Relaxed structures from a DFT study of these cases:
- HfCl4 adsorbed on a full inhibitor layer of butyltrihydroxysilane (bound by Si(nBu)(OH)3 + H* → SiC4H11O2* + H2O; 2.8 per nm²) on amorphous SiO2 with 4.1 OH per nm²
- the reaction [C4H10O2Si]H* + HfCl4 → [C4H10O2Si]HfCl3* + HCl at a full inhibitor layer of butyltrihydroxysilane (bound by Si(nBu)(OH)3 + H* → SiC4H11O2* + H2O; 2.8 per nm²) on amorphous SiO2 with 4.1 OH per nm²
- the reaction O-H* + HfCl4 → O-HfCl3* + HCl at a full inhibitor layer of butyltrihydroxysilane (bound by Si(nBu)(OH)3 + H* → SiC4H11O2* + H2O; 2.8 per nm²) on amorphous SiO2 with 4.1 OH per nm²
- HfCl4 adsorbed on a full inhibitor layer of butyltrihydroxysilane (bound by Si(nBu)(OH)3 + H* → SiC4H11O2* + H2O; 2.8 per nm²), less one molecule per cell, on amorphous SiO2 with 4.1 OH per nm²
- the reaction O-H* + HfCl4 → O-HfCl3* + HCl at a full inhibitor layer of butyltrihydroxysilane (bound by Si(nBu)(OH)3 + H* → SiC4H11O2* + H2O; 2.8 per nm²), less one molecule per cell, on amorphous SiO2 with 4.1 OH per nm²
- the reaction [C4H10O2Si]H* + HfCl4 → [C4H10O2Si]HfCl3* + HCl at a full inhibitor layer of butyltrihydroxysilane (bound by Si(nBu)(OH)3 + H* → SiC4H11O2* + H2O; 2.8 per nm²), less one molecule per cell, on amorphous SiO2 with 4.1 OH per nm²

They can include metastable forms and reference structures, such as a clean host or a free molecule. Learned potentials proposed many of the starting structures, and made any amorphous part.

A slab (C16Cl4H52HfO68Si33), relaxed in r2SCAN+rVV10 with the first 34 atoms held:
174
Lattice="12.0481 0 0 -0.1842 12.0409 0 0 0 30" pbc="T T F"
H 6.495 8.504 6
H 1.397 2.37 6.221
H 5.891 4.253 6.189
H 11.44 11.547 6.235
O 0.269 11.591 6.618
O 0.771 2.226 6.933
O 8.161 3.645 7.092
H 10.633 4.226 7.212
Si 6.606 3.958 7.436
Si 6.571 8.685 7.449
Si 0.771 0.764 7.654
O 7.192 10.182 7.744
H 2.94 4.14 7.884
Si 9.444 3.98 8.027
O 5.941 2.668 8.148
O 7.549 7.546 8.092
O 5.076 8.57 8.086
O 2.237 0.405 8.21
O 6.488 5.182 8.481
O 9.145 0.083 8.704
O 11.695 0.874 8.784
O 9.067 5.368 8.81
O 3.884 10.753 8.875
O 9.703 2.679 8.951
Si 7.654 6.183 8.968
Si 7.948 10.878 9.001
Si 3.326 0.06 9.346
Si 10.2 1.178 9.301
Si 4.285 9.267 9.312
O 8.806 9.659 9.647
O 2.968 8.441 9.835
O 6.863 11.426 10.101
O 5.329 9.28 10.562
O 2.308 11.819 10.685
Si 3.016 4.306 9.334
O 3.027 5.901 9.474
O 4.477 1.164 9.664
Si 5.371 2.518 9.677
O 4.381 3.744 9.99
O 1.796 3.633 10.165
O 7.299 6.471 10.511
Si 2.838 7.028 10.584
O 6.532 2.647 10.832
O 10.319 1.074 10.901
Si 9.183 9.477 11.217
O 1.383 6.796 11.271
O 10.671 10.012 11.448
O 11.726 3.236 11.542
O 4.105 7.045 11.611
Si 1.292 3.326 11.676
O 8.993 7.97 11.747
Si 7.088 11.494 11.706
Si 10.469 2.311 11.933
O 9.06 3.16 11.871
Si 4.965 8.405 11.921
O 7.948 0.864 12.033
Si 7.594 2.431 12.049
Si 7.652 7.074 11.959
Si 2 0.322 12.121
O 8.164 10.364 12.111
O 1.999 1.954 12.205
O 0.286 11.904 12.264
O 6.399 7.96 12.521
O 1.616 4.596 12.664
Si 1.08 6.138 12.729
Si 11.481 10.617 12.702
O 5.836 11.347 12.714
O 3.986 9.287 12.851
O 7.963 5.906 13.008
O 0.453 9.428 13.098
O 11.593 6.216 13.277
O 2.689 11.629 13.274
O 10.759 1.78 13.42
O 7.148 2.749 13.578
O 1.865 7.15 13.744
H 9.335 3.866 13.825
Si 3.348 10.297 13.946
O 10.457 11.17 13.851
H 4.039 5.649 14.24
Si 1.138 8.527 14.263
H 7.874 10.192 14.306
Si 5.926 11.294 14.373
Si 10.332 0.62 14.468
O 4.883 5.27 14.503
Si 8.456 5.743 14.547
O 8.768 0.872 14.732
O 9.292 4.343 14.662
Si 11.162 6.689 14.804
O 7.076 10.266 14.839
Si 7.436 1.801 14.903
O 9.567 6.899 14.879
O 2.293 9.469 14.861
O 4.515 10.763 14.935
O 6.222 0.744 14.952
H 5.539 8.201 15.131
O -0.12 8.091 15.186
O 1.233 2.209 15.588
O 7.239 5.836 15.566
H 2.193 2.263 15.707
O 11.153 0.769 15.835
Si 5.618 5.929 15.809
O 11.723 5.622 15.874
C 5.153 7.701 16.027
H 4.061 7.792 15.971
H 0.881 10.81 16.191
O 7.484 2.619 16.264
H 10.071 3.625 16.54
Si 0.531 1.062 16.551
H 2.341 11.695 16.586
H 0.997 3.669 16.743
O 2.018 6.51 16.712
H 8.818 9.393 16.76
H 8.197 11.8 16.779
C 1.291 11.567 16.866
H 4.717 4.292 17.15
H 5.418 9.511 17.145
O 5.343 5.028 17.153
Si 0.616 5.827 17.202
H 10.223 10.371 17.186
O 9.913 3.042 17.298
H 6.76 8.404 17.304
C 5.666 8.45 17.264
H 2.701 6.597 17.389
C 9.225 10.068 17.517
O 0.938 4.225 17.551
Si 8.307 2.85 17.68
C 8.324 11.278 17.729
Cl 3.348 2.293 17.805
H 1.617 9 17.813
H 9.772 6.882 17.903
O 0.162 1.795 18.016
H 11.334 2.271 17.954
H 6.869 4.54 17.976
H 7.322 10.946 18.024
H 3.028 9.941 18.229
O 7.726 4.217 18.309
C 1.202 11.051 18.308
H -0.048 7.775 18.416
H 9.343 9.499 18.443
H 10.082 0.457 18.53
H 4.005 7.85 18.495
C 1.984 9.763 18.51
C 11.827 6.704 18.574
C 5.092 7.965 18.592
H 0.154 10.893 18.589
H 10.106 5.378 18.735
C 10.325 6.448 18.746
C 9.045 0.205 18.774
H 5.478 6.972 18.836
C 8.213 1.486 18.928
H 1.588 11.805 18.997
H 7.153 1.235 19.059
Hf 1.539 3.049 19.362
H 7.777 7.282 19.381
H 0.308 6.458 19.502
H 4.913 9.906 19.547
C 5.387 8.937 19.726
H 8.906 11.734 19.742
H 6.462 9.11 19.819
H 8.496 1.994 19.859
C 1.899 9.27 19.948
Cl 2.727 4.999 19.966
C 9.816 7.046 20.052
H 10.077 8.112 20.082
H 2.419 8.321 20.09
C 8.318 6.866 20.235
H 8.056 5.809 20.294
H 0.859 9.125 20.25
Cl 11.522 3.608 20.375
H 2.341 9.998 20.632
H 5.029 8.56 20.685
H 10.356 6.579 20.882
Cl 2.209 1.503 20.981
H 7.96 7.364 21.137

A slab (C16Cl4H52HfO68Si33), relaxed in r2SCAN+rVV10 with the first 34 atoms held:
174
Lattice="12.0481 0 0 -0.1842 12.0409 0 0 0 30" pbc="T T F"
H 6.495 8.504 6
H 1.397 2.37 6.221
H 5.891 4.253 6.189
H 11.44 11.547 6.236
O 0.269 11.591 6.618
O 0.771 2.226 6.933
O 8.161 3.645 7.092
H 10.633 4.226 7.212
Si 6.606 3.958 7.436
Si 6.571 8.685 7.449
Si 0.771 0.764 7.654
O 7.192 10.182 7.744
H 2.94 4.14 7.884
Si 9.444 3.98 8.027
O 5.941 2.668 8.148
O 7.549 7.546 8.092
O 5.076 8.57 8.086
O 2.237 0.405 8.21
O 6.488 5.182 8.481
O 9.145 0.083 8.704
O 11.695 0.874 8.784
O 9.067 5.368 8.81
O 3.884 10.753 8.875
O 9.703 2.679 8.951
Si 7.654 6.183 8.968
Si 7.948 10.878 9.001
Si 3.326 0.06 9.346
Si 10.2 1.178 9.301
Si 4.285 9.267 9.312
O 8.806 9.659 9.647
O 2.968 8.441 9.835
O 6.863 11.426 10.101
O 5.329 9.28 10.562
O 2.308 11.819 10.685
Si 3.004 4.307 9.34
O 2.972 5.9 9.497
O 4.471 1.169 9.665
Si 5.364 2.522 9.67
O 4.382 3.756 9.984
O 1.801 3.613 10.18
O 7.321 6.469 10.516
Si 2.843 7.036 10.61
O 6.537 2.637 10.812
O 10.329 1.084 10.903
Si 9.221 9.484 11.204
O 1.416 6.824 11.368
O 10.706 10.037 11.424
O 11.738 3.246 11.57
O 4.149 7.032 11.587
Si 1.307 3.325 11.7
O 9.045 7.973 11.727
Si 7.11 11.479 11.702
Si 10.472 2.323 11.937
O 9.058 3.165 11.86
Si 7.684 7.107 11.946
Si 4.985 8.399 11.926
O 7.948 0.857 12.049
Si 7.598 2.427 12.024
Si 2.032 0.318 12.136
O 8.204 10.368 12.102
O 2.013 1.949 12.223
O 0.324 11.892 12.337
O 6.453 8.023 12.486
O 1.653 4.59 12.687
Si 11.467 10.625 12.72
O 5.872 11.285 12.716
Si 1.138 6.132 12.822
O 3.96 9.266 12.825
O 7.984 5.96 13.025
O 0.392 9.406 13.154
O 2.768 11.633 13.259
O 10.74 1.785 13.422
O 11.672 6.172 13.438
O 7.116 2.758 13.538
O 1.913 7.177 13.827
O 10.386 11.184 13.815
H 9.284 3.944 13.912
Si 3.388 10.287 13.939
Si 1.144 8.556 14.307
H 7.936 10.163 14.285
Si 5.98 11.252 14.369
Si 10.327 0.632 14.478
Si 8.43 5.861 14.58
H 3.892 6.707 14.566
O 4.845 6.836 14.631
O 9.189 4.415 14.749
O 8.785 0.974 14.82
O 6.231 0.717 14.923
Si 7.394 1.828 14.87
Si 11.188 6.703 14.932
O 9.595 6.964 14.906
O 2.293 9.524 14.878
O 7.185 10.304 14.87
O 4.588 10.676 14.924
O -0.048 8.083 15.292
O 0.729 2.702 15.585
O 7.193 6.052 15.563
H 1.767 11.724 15.643
O 11.23 0.686 15.799
H 1.426 3.35 15.781
Si 5.639 6.389 15.987
O 11.593 5.678 16.105
O 7.312 2.728 16.186
O 2.041 5.018 16.29
H 9.735 3.663 16.387
H 2.842 0.904 16.507
Si 0.503 1.374 16.481
O 4.893 5.022 16.524
C 1.96 0.26 16.571
H 2.962 4.967 16.611
H 6.208 8.577 16.781
H 7.91 11.975 17.029
H 8.524 9.56 17.129
H 5.395 4.503 17.168
Si 0.78 5.555 17.174
C 5.649 7.751 17.238
H 3.811 10.528 17.226
O 9.649 3.278 17.282
H 4.62 8.121 17.345
Si 8.064 2.899 17.63
H 1.475 7.866 17.612
H 1.331 10.446 17.594
H 9.628 0.311 17.768
C 1.903 11.363 17.783
C 8.572 0.128 17.995
O 12.006 1.713 18.049
H 11.06 1.956 18.026
H 11.251 4.176 17.991
H 10.038 9.94 17.957
C 8.974 9.73 18.111
C 3.357 11.016 18.093
O 0.141 4.382 18.189
C 1.141 7.02 18.223
H 3.903 11.956 18.24
O 7.236 4.164 18.265
Cl 2.874 2.858 18.491
H 7.169 6.875 18.517
H 11.163 7.746 18.482
C 6.223 7.418 18.625
C 7.949 1.366 18.651
H 8.898 8.803 18.681
H 1.462 11.817 18.674
H 6.879 1.195 18.833
C 8.296 10.894 18.825
H 1.993 6.743 18.859
H 4.987 5.681 19.024
H 7.241 10.661 19.013
C -0.051 7.413 19.111
H 6.471 8.349 19.146
H 7.354 4.379 19.194
H 3.019 9.174 19.189
C 3.51 10.14 19.328
C 5.276 6.616 19.514
H 8.402 1.541 19.632
H 4.348 7.185 19.644
H 0.556 9.423 19.605
H 4.562 9.947 19.551
H 11.647 6.528 19.654
Hf 0.839 2.942 19.793
H 8.758 11.061 19.805
C 0.287 8.499 20.128
H 3.06 10.614 20.204
Cl 10.551 3.104 20.396
H 10.294 9.089 20.571
H 1.179 8.191 20.685
H 6.817 5.764 20.801
C 5.873 6.317 20.882
Cl 1.288 1.062 21.112
Cl 1.574 4.729 21.122
C 11.194 8.765 21.099
H 6.099 7.24 21.421
H 5.193 5.725 21.496
H 10.944 7.863 21.662
H 11.457 9.546 21.814

A slab (C16H52O68Si33), relaxed in r2SCAN+rVV10 with the first 34 atoms held:
169
Lattice="12.0481 0 0 -0.1842 12.0409 0 0 0 30" pbc="T T F"
H 6.495 8.504 6
H 1.397 2.37 6.221
H 5.891 4.253 6.189
H 11.44 11.547 6.235
O 0.269 11.591 6.618
O 0.771 2.226 6.933
O 8.161 3.645 7.092
H 10.633 4.226 7.212
Si 6.606 3.958 7.436
Si 6.571 8.685 7.449
Si 0.771 0.764 7.654
O 7.192 10.182 7.744
H 2.94 4.14 7.884
Si 9.444 3.98 8.027
O 5.941 2.668 8.148
O 7.549 7.546 8.092
O 5.076 8.57 8.086
O 2.237 0.405 8.21
O 6.488 5.182 8.481
O 9.145 0.083 8.704
O 11.695 0.874 8.784
O 9.067 5.368 8.81
O 3.884 10.753 8.875
O 9.703 2.679 8.951
Si 7.654 6.183 8.968
Si 7.948 10.878 9.001
Si 3.326 0.06 9.346
Si 10.2 1.178 9.301
Si 4.285 9.267 9.312
O 8.806 9.659 9.647
O 2.968 8.441 9.835
O 6.863 11.426 10.101
O 5.329 9.28 10.562
O 2.308 11.819 10.685
Si 2.995 4.313 9.34
O 2.96 5.904 9.51
O 4.466 1.171 9.661
Si 5.355 2.525 9.668
O 4.374 3.76 9.978
O 1.791 3.62 10.179
O 7.348 6.458 10.525
Si 2.836 7.043 10.622
O 6.511 2.631 10.819
O 10.34 1.095 10.897
Si 9.224 9.493 11.203
O 1.414 6.829 11.395
O 10.705 10.062 11.414
O 11.731 3.284 11.576
O 4.144 7.043 11.597
O 9.031 3.192 11.746
Si 1.301 3.343 11.702
O 9.064 7.985 11.733
Si 7.116 11.493 11.699
Si 10.441 2.371 11.893
Si 5.002 8.396 11.932
Si 7.601 2.449 12.011
Si 7.723 7.089 11.958
Si 2.032 0.333 12.13
O 7.946 0.872 12.061
O 8.204 10.375 12.1
O 2.009 1.964 12.22
O 0.324 11.915 12.344
O 6.472 7.994 12.483
O 1.683 4.6 12.691
Si 11.46 10.65 12.713
O 5.87 11.291 12.705
Si 1.168 6.141 12.86
O 3.995 9.27 12.855
O 8.089 5.952 13.033
O 0.384 9.429 13.144
O 2.783 11.66 13.251
O 10.658 1.823 13.376
O 7.146 2.784 13.533
O 11.732 6.124 13.552
O 1.932 7.232 13.83
O 10.367 11.206 13.799
Si 3.4 10.316 13.937
Si 1.147 8.603 14.305
H 7.943 10.189 14.261
Si 10.33 0.664 14.441
Si 5.988 11.268 14.353
H 10.088 4.096 14.471
H 3.942 6.661 14.5
O 4.904 6.722 14.526
Si 8.527 5.763 14.58
O 6.255 0.736 14.887
O 8.809 0.998 14.885
Si 7.417 1.855 14.858
O 9.227 4.305 14.859
O 2.285 9.588 14.878
O 7.194 10.318 14.854
O 4.593 10.712 14.934
Si 11.271 6.704 15.043
O 9.665 6.872 14.976
O 0.34 3.082 15.206
H 1.067 3.725 15.3
O -0.038 8.139 15.302
O 7.237 5.882 15.518
H 2.546 1.075 15.553
O 11.356 0.757 15.675
Si 5.706 6.347 15.894
O 2.14 5.055 16.034
O 7.235 2.718 16.195
Si 0.362 1.854 16.286
H 3.081 4.947 16.28
O 11.734 5.759 16.261
H 6.374 8.577 16.436
C 2.104 1.299 16.531
O 4.897 5.078 16.559
H 9.529 3.99 16.773
H 2.615 2.22 16.858
H 4.501 0.165 16.997
C 5.838 7.814 17.013
H 8.705 9.632 17.124
H 1.969 11.253 17.075
H 7.836 11.955 17.084
H 5.404 4.578 17.222
Si 1.081 5.648 17.158
H 1.883 7.997 17.152
H 4.833 8.227 17.171
C 2.42 0.176 17.523
H 9.571 0.523 17.606
O 9.364 3.48 17.586
Si 7.829 2.898 17.694
H 10.281 10.211 17.665
O 11.828 2.279 17.764
H 10.903 2.603 17.784
C 3.898 0.161 17.911
C 1.623 7.249 17.907
C 8.593 0.193 17.973
C 9.295 9.885 18.009
H 7.43 6.968 18.221
H 0.501 3.76 18.279
O 6.786 4.012 18.319
H 11.703 8.038 18.341
H 3.853 10.072 18.268
H 1.807 0.277 18.427
H 4.131 1.095 18.437
O 0.86 4.66 18.413
C 6.533 7.585 18.362
H 2.552 7.032 18.452
H 9.43 8.973 18.593
C 7.887 1.348 18.695
H 6.893 8.54 18.757
H 1.277 9.845 18.847
C 4.097 11.01 18.775
C 8.614 10.984 18.817
C 0.581 7.816 18.883
H 6.865 1.059 18.967
H 5.179 6.034 19.027
H 5.17 10.997 18.991
H 6.979 4.431 19.161
H 7.644 10.634 19.19
C 5.637 6.948 19.418
H 8.401 1.572 19.639
H 0.327 7.051 19.624
H 4.806 7.629 19.633
C 1.057 9.076 19.595
H 3.563 11.018 19.728
H 9.212 11.233 19.701
H 2.007 8.862 20.098
H 11.151 9.86 20.111
H 7.248 5.985 20.529
C 0.046 9.61 20.601
C 6.393 6.648 20.707
H 6.809 7.562 21.137
H 0.411 10.513 21.096
H 11.876 8.867 21.373
H 5.756 6.18 21.458

A slab (C16H52O68Si33), relaxed in r2SCAN+rVV10 with the first 34 atoms held:
169
Lattice="12.0481 0 0 -0.1842 12.0409 0 0 0 30" pbc="T T F"
H 6.495 8.504 6
H 1.397 2.37 6.221
H 5.891 4.253 6.189
H 11.44 11.547 6.236
O 0.269 11.591 6.618
O 0.771 2.226 6.933
O 8.161 3.645 7.092
H 10.633 4.226 7.212
Si 6.606 3.958 7.436
Si 6.571 8.685 7.449
Si 0.771 0.764 7.654
O 7.192 10.182 7.744
H 2.94 4.14 7.884
Si 9.444 3.98 8.027
O 5.941 2.668 8.148
O 7.549 7.546 8.092
O 5.076 8.57 8.086
O 2.237 0.405 8.21
O 6.488 5.182 8.481
O 9.145 0.083 8.704
O 11.695 0.874 8.784
O 9.067 5.368 8.81
O 3.884 10.753 8.875
O 9.703 2.679 8.951
Si 7.654 6.183 8.968
Si 7.948 10.878 9.001
Si 3.326 0.06 9.346
Si 10.2 1.178 9.301
Si 4.285 9.267 9.312
O 8.806 9.659 9.647
O 2.968 8.441 9.835
O 6.863 11.426 10.101
O 5.329 9.28 10.562
O 2.308 11.819 10.685
Si 3.011 4.312 9.332
O 3.005 5.904 9.474
O 4.473 1.165 9.663
Si 5.363 2.518 9.67
O 4.377 3.747 9.986
O 1.792 3.64 10.168
O 7.334 6.463 10.522
Si 2.858 7.031 10.594
O 6.527 2.634 10.82
O 10.319 1.081 10.904
Si 9.225 9.486 11.202
O 1.423 6.805 11.325
O 10.713 10.037 11.409
O 11.729 3.242 11.562
O 4.154 7.032 11.579
Si 1.3 3.331 11.68
O 9.052 7.979 11.728
Si 7.103 11.468 11.704
Si 10.461 2.324 11.931
O 9.042 3.156 11.866
Si 4.989 8.395 11.928
Si 7.581 2.416 12.037
Si 7.699 7.103 11.954
Si 2.027 0.321 12.133
O 7.933 0.849 12.055
O 8.206 10.366 12.101
O 2.007 1.956 12.201
O 0.316 11.903 12.325
O 6.457 8.011 12.489
O 1.622 4.587 12.688
Si 11.477 10.62 12.705
O 5.86 11.263 12.712
Si 1.117 6.142 12.779
O 3.966 9.247 12.85
O 8.044 5.976 13.039
O 0.414 9.415 13.136
O 11.637 6.196 13.35
O 2.757 11.635 13.259
O 10.741 1.798 13.425
O 7.118 2.748 13.558
O 1.884 7.174 13.802
O 10.383 11.175 13.79
H 9.147 3.814 13.867
Si 3.368 10.284 13.943
Si 1.128 8.551 14.315
H 7.918 10.161 14.285
Si 5.959 11.239 14.367
Si 10.307 0.613 14.453
O 4.859 6.501 14.479
H 3.904 6.64 14.507
Si 8.471 5.78 14.589
O 9.217 4.322 14.685
O 8.767 0.939 14.794
H 0.397 2.997 14.823
O 6.208 0.705 14.906
Si 7.382 1.802 14.891
Si 11.266 6.634 14.91
O 2.266 9.539 14.882
O 7.165 10.293 14.869
O 4.563 10.677 14.936
O 9.667 6.793 15.043
O -0.118 8.096 15.239
O 1.033 2.523 15.371
O 7.211 5.954 15.545
O 11.223 0.692 15.759
O -0.078 5.582 15.917
Si 5.65 6.333 15.901
H 2.01 3.787 16.026
H 2.078 11.999 16.138
O 7.292 2.658 16.225
O 2.347 4.608 16.442
H 6.144 8.663 16.393
Si 0.401 1.485 16.504
H 9.615 3.844 16.453
H 4.138 4.833 16.678
O 5.088 5.051 16.753
O 2.018 7.087 16.819
C 5.587 7.875 16.91
H 4.537 8.2 16.903
C 1.75 0.35 17.022
Si 1.213 5.661 16.967
O 9.518 3.477 17.347
H 0.341 10.637 17.335
H 9.464 0.515 17.395
H 7.646 11.934 17.383
H 1.831 7.765 17.474
H 2.696 9.895 17.543
H 10.074 10.148 17.453
H 2.499 0.938 17.566
H 8.42 9.558 17.571
H 10.998 2.696 17.727
Si 7.969 2.994 17.686
O 11.87 2.248 17.804
H 6.301 4.459 17.888
C 1.062 11.241 17.9
C 8.623 0.261 18.046
H 10.523 5.665 18.207
C 9.267 9.924 18.158
O 7.099 4.167 18.372
H 7.143 7.511 18.374
C 6.071 7.743 18.357
C 2.177 10.332 18.404
C 0.567 5.39 18.675
H 6.282 9.859 18.668
C 8.134 1.513 18.781
H 0.503 4.309 18.837
H 5.576 6.895 18.845
H 11.292 7.116 18.816
H 9.603 9.109 18.802
H 0.511 11.645 18.757
C 11.245 6.026 18.944
H 0.817 8.699 18.871
H 2.927 10.932 18.93
C 8.884 11.164 18.956
C 5.81 9.006 19.17
H 4.735 9.213 19.159
H 7.186 1.318 19.291
C 1.648 9.246 19.332
H 1.309 5.758 19.395
H 8.848 1.783 19.572
H 2.422 8.528 19.617
H 9.737 11.503 19.557
H 8.086 10.925 19.666
H 8.608 5.938 19.86
C 10.711 5.711 20.337
H 1.246 9.677 20.252
H 10.667 4.622 20.452
H 9.371 7.404 20.484
C 9.337 6.316 20.581
H 7.383 8.736 20.636
C 6.304 8.902 20.605
H 11.424 6.07 21.089
H 5.831 8.063 21.121
H 6.089 9.809 21.174
H 8.966 6.086 21.582

A slab (C16H52O68Si33), relaxed in r2SCAN+rVV10 with the first 34 atoms held:
169
Lattice="12.0481 0 0 -0.1842 12.0409 0 0 0 30" pbc="T T F"
H 6.495 8.504 6
H 1.397 2.37 6.221
H 5.891 4.253 6.189
H 11.44 11.547 6.235
O 0.269 11.591 6.618
O 0.771 2.226 6.933
O 8.161 3.645 7.092
H 10.633 4.226 7.212
Si 6.606 3.958 7.436
Si 6.571 8.685 7.449
Si 0.771 0.764 7.654
O 7.192 10.182 7.744
H 2.94 4.14 7.884
Si 9.444 3.98 8.027
O 5.941 2.668 8.148
O 7.549 7.546 8.092
O 5.076 8.57 8.086
O 2.237 0.405 8.21
O 6.488 5.182 8.481
O 9.145 0.083 8.704
O 11.695 0.874 8.784
O 9.067 5.368 8.81
O 3.884 10.753 8.875
O 9.703 2.679 8.951
Si 7.654 6.183 8.968
Si 7.948 10.878 9.001
Si 3.326 0.06 9.346
Si 10.2 1.178 9.301
Si 4.285 9.267 9.312
O 8.806 9.659 9.647
O 2.968 8.441 9.835
O 6.863 11.426 10.101
O 5.329 9.28 10.562
O 2.308 11.819 10.685
Si 3.016 4.304 9.338
O 3.001 5.896 9.507
O 4.471 1.167 9.664
Si 5.371 2.517 9.678
O 4.39 3.753 9.983
O 1.81 3.602 10.169
O 7.306 6.469 10.515
Si 2.826 7.038 10.607
O 6.522 2.625 10.843
O 10.315 1.071 10.898
Si 9.197 9.478 11.211
O 1.388 6.826 11.322
O 10.686 10.014 11.427
O 11.723 3.241 11.526
O 4.109 7.052 11.628
Si 1.286 3.337 11.68
O 9.006 7.973 11.739
Si 7.095 11.481 11.706
O 9.046 3.161 11.839
Si 10.459 2.322 11.913
Si 4.966 8.423 11.928
Si 7.67 7.076 11.961
Si 1.996 0.321 12.118
O 7.949 0.849 12.058
Si 7.592 2.418 12.054
O 8.174 10.357 12.106
O 1.982 1.96 12.247
O 0.282 11.911 12.267
O 6.401 7.954 12.518
O 1.617 4.606 12.66
Si 11.474 10.619 12.696
O 5.839 11.303 12.703
Si 1.083 6.15 12.78
O 3.961 9.287 12.854
O 8.025 5.926 13.012
O 0.452 9.442 13.101
O 11.598 6.194 13.324
O 2.698 11.651 13.275
O 10.731 1.797 13.399
H 4.592 5.89 13.446
O 7.18 2.731 13.59
H 9.329 3.79 13.811
O 1.846 7.179 13.8
O 10.418 11.177 13.811
Si 3.331 10.305 13.955
O 5.03 5.295 14.06
Si 1.102 8.556 14.305
H 7.903 10.17 14.331
Si 5.94 11.254 14.361
Si 10.375 0.628 14.463
H 1.862 2.149 14.631
O 9.308 4.285 14.638
Si 8.481 5.695 14.554
O 7.084 10.223 14.834
O 6.269 0.703 14.925
O 8.836 0.904 14.853
Si 7.458 1.786 14.921
Si 11.211 6.647 14.879
O 2.244 9.538 14.889
O 4.521 10.749 14.929
O 9.606 6.787 15.001
H 5.436 8.18 14.958
O 11.858 8.126 15.175
O 1.312 2.502 15.337
O 7.219 5.742 15.526
Si 5.57 5.851 15.502
O 11.369 0.74 15.709
C 5.087 7.603 15.82
H 3.993 7.664 15.826
O 11.899 5.617 15.906
H 1.949 3.895 16.175
H 2.142 11.823 16.198
O 7.39 2.62 16.267
Si 0.593 1.482 16.431
H 9.748 3.822 16.41
O 2.23 4.693 16.667
O 5.101 4.809 16.672
H 4.135 4.736 16.794
H 9.943 10.599 16.779
O 1.801 7.193 16.933
C 1.817 0.251 17.046
H 8.657 9.412 17.012
H 7.74 11.754 17.017
Si 1.041 5.74 17.058
H 6.742 8.197 17.09
C 5.648 8.254 17.094
H 5.405 9.323 17.069
O 9.656 3.457 17.306
H 0.328 10.61 17.438
C 9.19 10.238 17.485
H 2.594 0.823 17.57
O 0.066 2.415 17.633
H 11.202 2.778 17.588
H 1.531 7.877 17.552
Si 8.11 3.006 17.694
H 2.65 9.776 17.701
H 6.438 4.457 17.843
C 8.248 11.359 17.902
H 10.029 0.748 18.04
H 10.262 5.964 17.976
C 1.072 11.212 17.974
O 7.247 4.215 18.333
H 4.029 7.57 18.329
C 5.118 7.666 18.398
H 9.728 9.839 18.351
H 5.503 6.652 18.537
H 11.085 7.406 18.532
C 2.156 10.296 18.532
H 7.457 10.961 18.549
C 9.161 0.441 18.632
C 0.213 5.575 18.703
C 10.93 6.341 18.757
H 0.533 11.684 18.805
C 8.274 1.656 18.948
H 0.041 4.517 18.914
H 2.935 10.906 19.001
H 7.271 1.33 19.245
H 0.76 8.739 19.158
H 8.224 6.581 19.325
H 0.893 5.935 19.485
H 5.068 9.528 19.509
H 9.57 0.035 19.564
C 5.493 8.524 19.598
C 1.614 9.302 19.552
H 6.577 8.632 19.675
H 8.664 2.186 19.827
H 9.04 8.034 19.922
H 2.376 8.588 19.873
C 10.212 6.219 20.095
C 8.886 6.967 20.104
H 10.04 5.157 20.302
H 1.246 9.82 20.441
H 5.137 8.09 20.535
H 10.864 6.588 20.896
H 8.369 6.863 21.059
